Relaxed crystal structures

KAuH2 (I4/mcm), relaxed in r2SCAN+rVV10:
{"group": "I4/mcm", "cell": {"a": 6.135, "c": 6.913}, "sites": [["K", "4a", 0, 0, 0.25], ["Au", "4d", 0, 0.5, 0], ["H", "8h", 0.1905, 0.6905, 0]]}

KAgH2 (I4/mcm), relaxed in r2SCAN+rVV10:
{"group": "I4/mcm", "cell": {"a": 6.221, "c": 6.787}, "sites": [["K", "4a", 0, 0, 0.25], ["Ag", "4d", 0, 0.5, 0], ["H", "8h", 0.1934, 0.6934, 0]]}

KCuH2 (I4/mcm), relaxed in r2SCAN+rVV10:
{"group": "I4/mcm", "cell": {"a": 5.968, "c": 6.766}, "sites": [["K", "4a", 0, 0, 0.25], ["Cu", "4d", 0, 0.5, 0], ["H", "8h", 0.1823, 0.6823, 0]]}
